Relaxed structures: R-3m RbNdSe2(10-14) on R-3c Al2O3(11-23)

2 cells of RbNdSe2(10-14) on 2 of Al2O3(11-23), with [1-210] along [3-2-1-1]; the film is strained by +4.4% and −4.7% in the plane and +0.1% along its normal. The learned potential PET-MAD placed the film on the substrate, for up to three pairs of terminations. DFT then relaxed up to 6 Å on each side of the interface, with the rest of the substrate held and the rest of the film rigid, and the same atoms of each slab alone.

The interface (64 Al, 12 Nd, 96 O, 12 Rb and 24 Se atoms), relaxed in r2SCAN+rVV10:
208
Lattice="-2.9097 7.9246 0 -10.229 0 0 0 0 48" pbc="T T F"
Al -5.813 0.337 7.037
Al -0.699 0.337 7.037
O -7.489 0.616 7.046
O -2.375 0.616 7.046
O -6.798 3.357 7.206
O -1.683 3.357 7.206
O -11.247 5.739 7.231
O -6.132 5.739 7.231
O -9.153 3.881 7.317
O -4.039 3.881 7.317
Al -7.748 4.957 7.391
Al -2.634 4.957 7.391
O -9.819 1.463 7.544
O -4.705 1.463 7.544
Al -8.183 2.3 7.531
Al -3.068 2.3 7.531
O -8.63 6.601 7.463
O -3.515 6.601 7.463
Al -10.634 4.222 8.222
Al -5.519 4.222 8.222
Al -10.568 6.993 8.244
Al -5.453 6.993 8.244
O -7.453 4.918 9.215
O -2.339 4.918 9.215
Al -9.975 1.388 9.404
Al -4.86 1.388 9.404
O -8.221 2.165 9.373
O -3.106 2.165 9.373
O -11.852 7.645 9.352
O -6.737 7.645 9.352
O -6.328 0.231 9.477
O -1.214 0.231 9.477
O -9.946 5.72 9.518
O -4.831 5.72 9.518
Al -8.204 6.515 9.597
Al -3.09 6.515 9.597
O -10.776 3.009 9.691
O -5.661 3.009 9.691
Al -7.439 3.528 10.36
Al -2.324 3.528 10.36
Al -7.76 0.737 10.588
Al -2.645 0.737 10.588
O -9.59 1.24 11.253
O -4.476 1.24 11.253
O -8.905 4.016 11.411
O -3.791 4.016 11.411
Al -10.02 5.634 11.412
Al -4.905 5.634 11.412
O -8.23 6.443 11.411
O -3.115 6.443 11.411
O -7.023 2.07 11.645
O -1.909 2.07 11.645
Al -10.348 2.879 11.644
Al -5.233 2.879 11.644
O -11.462 4.497 11.645
O -6.348 4.497 11.645
O -10.787 7.27 11.814
O -5.673 7.27 11.814
Al -12.577 7.768 12.452
Al -7.463 7.768 12.452
Al -7.79 5.013 12.684
Al -2.676 5.013 12.684
O -9.58 5.512 13.322
O -4.466 5.512 13.322
O -5.995 0.361 13.492
O -0.881 0.361 13.492
Al -7.11 1.978 13.492
Al -1.996 1.978 13.492
O -10.435 2.788 13.492
O -5.32 2.788 13.492
O -8.553 0.841 13.726
O -3.438 0.841 13.726
O -12.138 6.339 13.726
O -7.023 6.339 13.726
Al -10.348 7.148 13.725
Al -5.233 7.148 13.725
O -7.878 3.615 13.895
O -2.763 3.615 13.895
Al -9.668 4.113 14.532
Al -4.553 4.113 14.532
Al -9.995 1.358 14.765
Al -4.881 1.358 14.765
O -6.671 1.856 15.403
O -1.556 1.856 15.403
O -11.11 4.63 15.572
O -5.995 4.63 15.572
Al -12.225 6.247 15.573
Al -7.11 6.247 15.573
O -10.435 7.057 15.572
O -5.32 7.057 15.572
O -9.228 2.683 15.806
O -4.114 2.683 15.806
Al -7.438 3.492 15.805
Al -2.323 3.492 15.805
O -8.553 5.11 15.806
O -3.438 5.11 15.806
O -12.992 7.884 15.975
O -7.878 7.884 15.975
Al -6.758 0.457 16.613
Al -1.643 0.457 16.613
Al -9.995 5.627 16.846
Al -4.881 5.627 16.846
O -11.785 6.125 17.484
O -6.671 6.125 17.484
O -8.2 0.974 17.653
O -3.086 0.974 17.653
Al -9.315 2.592 17.654
Al -4.201 2.592 17.654
O -7.525 3.401 17.653
O -2.411 3.401 17.653
O -5.646 1.448 17.889
O -10.75 1.463 17.881
O -4.086 6.939 17.861
O -9.224 6.951 17.892
Al -12.543 7.772 17.891
Al -7.43 7.772 17.917
O -4.96 4.224 18.046
O -10.077 4.23 18.065
Al -11.871 4.724 18.695
Al -6.767 4.726 18.696
Al -7.094 1.94 18.933
Al -1.987 1.96 18.937
O -8.868 2.47 19.627
O -3.782 2.456 19.591
O -3.065 5.238 19.749
Al -4.151 6.838 19.678
Al -9.288 6.87 19.731
O -12.591 7.686 19.743
O -8.21 5.252 19.771
O -7.553 7.693 19.797
O -6.31 3.269 19.93
Al -4.522 4.101 19.945
O -5.618 5.722 19.917
O -1.977 0.527 20.014
O -11.428 3.298 19.972
Al -9.671 4.101 19.979
O -10.73 5.743 19.984
O -7.157 0.564 20.18
Al -8.965 1.114 20.887
Al -3.958 1.184 20.994
Al -12.119 6.32 21.031
Al -6.97 6.297 21.017
O -3.734 6.766 21.61
Al -6.349 3.152 21.726
Al -1.702 0.468 21.804
Al -1.319 3.203 21.835
O -4.677 4.032 21.803
O -9.854 4.019 21.852
O -8.828 6.694 21.864
O -10.445 1.506 21.965
O -5.408 1.557 22.003
O -2.647 2.03 21.959
O -6.226 7.581 22.008
Al -6.794 0.397 22.114
O -7.053 4.794 22.132
O -11.417 7.604 22.113
O -7.786 2.07 22.225
O -2.033 4.902 22.299
Al -8.696 5.058 22.603
Al -3.766 5.28 22.58
Nd -9.317 1.616 24.053
Se -3.866 6.214 24.746
Rb -6.744 7.599 24.667
Se -1.715 2.621 24.762
Rb -5.165 3.026 24.767
Nd -11.346 5.369 24.784
Se -6.989 0.11 24.89
Se -8.494 4.422 24.899
Se -9.577 1.567 27.573
Se -11.144 5.492 27.719
Nd -7.04 0.31 27.897
Rb -2.549 2.293 27.944
Nd -8.479 4.25 27.949
Rb -4.091 6.319 27.997
Se -5.807 3.052 28.084
Se -7.283 7.009 28.099
Se -7.041 0.32 30.873
Se -8.496 4.282 30.873
Rb -10.205 1.071 31.067
Nd -5.819 3.055 31.068
Rb -11.66 5.033 31.067
Nd -7.274 7.018 31.068
Se -3.142 1.823 31.264
Se -4.597 5.785 31.264
Se -5.886 3.151 34.056
Se -7.341 7.113 34.056
Nd -3.209 1.924 34.251
Rb -9.05 3.902 34.25
Nd -4.664 5.887 34.251
Rb -10.505 7.864 34.25
Se -0.532 0.692 34.447
Se -1.987 4.654 34.447
Se -3.165 1.924 37.318
Se -4.62 5.886 37.318
Nd -0.508 0.714 37.504
Rb -6.301 2.724 37.48
Nd -1.962 4.676 37.504
Rb -7.756 6.687 37.48
Se -9.48 3.485 37.587
Se -10.935 7.447 37.587
Se -0.358 0.791 40.504
Nd -9.334 3.566 40.505
Se -1.813 4.753 40.504
Nd -10.789 7.528 40.505
Rb -3.571 1.549 40.816
Rb -5.026 5.511 40.816
Se -6.777 2.301 40.873
Se -8.232 6.263 40.873

The strained slab of R-3m RbNdSe2(10-14) alone (12 Nd, 12 Rb and 24 Se atoms), relaxed in r2SCAN+rVV10:
48
Lattice="-2.9097 7.9246 0 -10.229 0 0 0 0 30.24" pbc="T T F"
Se -2.038 2.782 7.003
Rb -5.291 3.492 6.974
Se -3.493 6.744 7.005
Rb -6.746 7.454 6.967
Se -7.062 0.284 7.359
Nd -9.738 1.492 7.422
Se -8.517 4.247 7.359
Nd -11.193 5.454 7.423
Nd -6.913 0.369 10.332
Se -9.6 1.575 10.267
Rb -2.592 2.287 10.34
Nd -8.367 4.331 10.332
Se -11.055 5.537 10.267
Rb -4.045 6.26 10.344
Se -5.744 3.097 10.511
Se -7.199 7.059 10.511
Se -6.94 0.375 13.33
Se -8.395 4.337 13.33
Rb -10.104 1.126 13.525
Nd -5.718 3.11 13.526
Rb -11.559 5.088 13.525
Nd -7.173 7.072 13.526
Se -3.041 1.877 13.722
Se -4.496 5.84 13.722
Se -5.785 3.206 16.513
Se -7.24 7.168 16.513
Nd -3.108 1.979 16.708
Rb -8.949 3.957 16.708
Nd -4.563 5.941 16.708
Rb -10.404 7.919 16.708
Se -0.431 0.746 16.904
Se -1.886 4.709 16.904
Se -3.064 1.979 19.775
Se -4.519 5.941 19.775
Rb -6.2 2.779 19.938
Rb -7.655 6.741 19.938
Nd -0.407 0.769 19.961
Se -9.379 3.54 20.044
Nd -1.861 4.731 19.961
Se -10.834 7.502 20.044
Se -10.486 0.846 22.961
Nd -9.233 3.621 22.963
Se -11.941 4.808 22.961
Nd -10.688 7.583 22.963
Rb -3.47 1.603 23.273
Se -6.676 2.355 23.33
Rb -4.925 5.566 23.273
Se -8.131 6.318 23.33
